Crystal record: Nb3WNi2Al6 (R3m)

This crystal was modelled from Ta2NiAl3 (R-3m; itself a constructed crystal) by replacing Ta by W, then replacing 75% of the W by Nb in an ordered pattern.

How was it computed?
The DFT code relaxed the cell in r2SCAN, with the DFT code's soft PAW datasets, plane waves to 500 eV, Gaussian smearing of 0.1 eV. A copy was also relaxed with PBEsol and the machine-learned potential PET-OMat-S.

Computing times, on virtual CPUs of a shared AMD EPYC server
Method | k-points | One run
r2SCAN | 8×8×8 | 2.1 min on 1 CPU
PBEsol | 8×8×8 | 90 s on 1 CPU
PET-OMat-S | n/a | under 1 s on 1 CPU
One run is the wall time to compute the 12-atom cell from scratch, at fixed geometry with those k-points, plus any analysis of its bands, orbitals and charges, which differs between methods.

The properties listed below are for a state with no moment on Ni. The density of states is a broadened average over interpolated bands, and can be 20% or more from the value at the Fermi level itself.

What does the calculation predict?
Property | Method and value
Formation energy (eV/atom) | r2SCAN gives −0.511, PBEsol gives −0.454, PET-OMat-S gives −0.436
Volume per atom (Å³) | r2SCAN gives 14.49, PBEsol gives 14.34, PET-OMat-S gives 14.74
Bulk modulus (GPa) | PBEsol gives 178, PET-OMat-S gives 158
Density of states within 0.4 eV of E_F (states/eV per atom) | r2SCAN gives 0.43, PBEsol gives 0.48

It has no band gap in r2SCAN, and the states at the Fermi level are mainly Nb d and Ni d.

What is known of its stability?
At 0 K, r2SCAN finds no imaginary vibration at the zone centre. Its r2SCAN energy of mixing from W2NiAl3 and Nb2NiAl3 in the R-3m structure is −13 meV/atom.

Where are the atoms?
The crystal is trigonal (R3m). Its primitive cell in POSCAR format:
Nb3WNi2Al6
1.0
0 -4.4003 2.5405
0 4.4003 2.5405
-7.7785 1.4668 -2.5405
Al Ni Nb W
6 2 3 1
Direct
0.4989 0.7494 0.7482
0.5 0.25 0.2517
0.9988 0.2494 0.7482
0.0017 0.7517 0.2517
0.9988 0.7494 0.7482
0.0017 0.25 0.2517
0.9994 0.9997 0.9992
0 0.5 0.4999
0.6238 0.8119 0.4357
0.6178 0.3089 0.9268
0.3785 0.6892 0.0677
0.3807 0.1903 0.571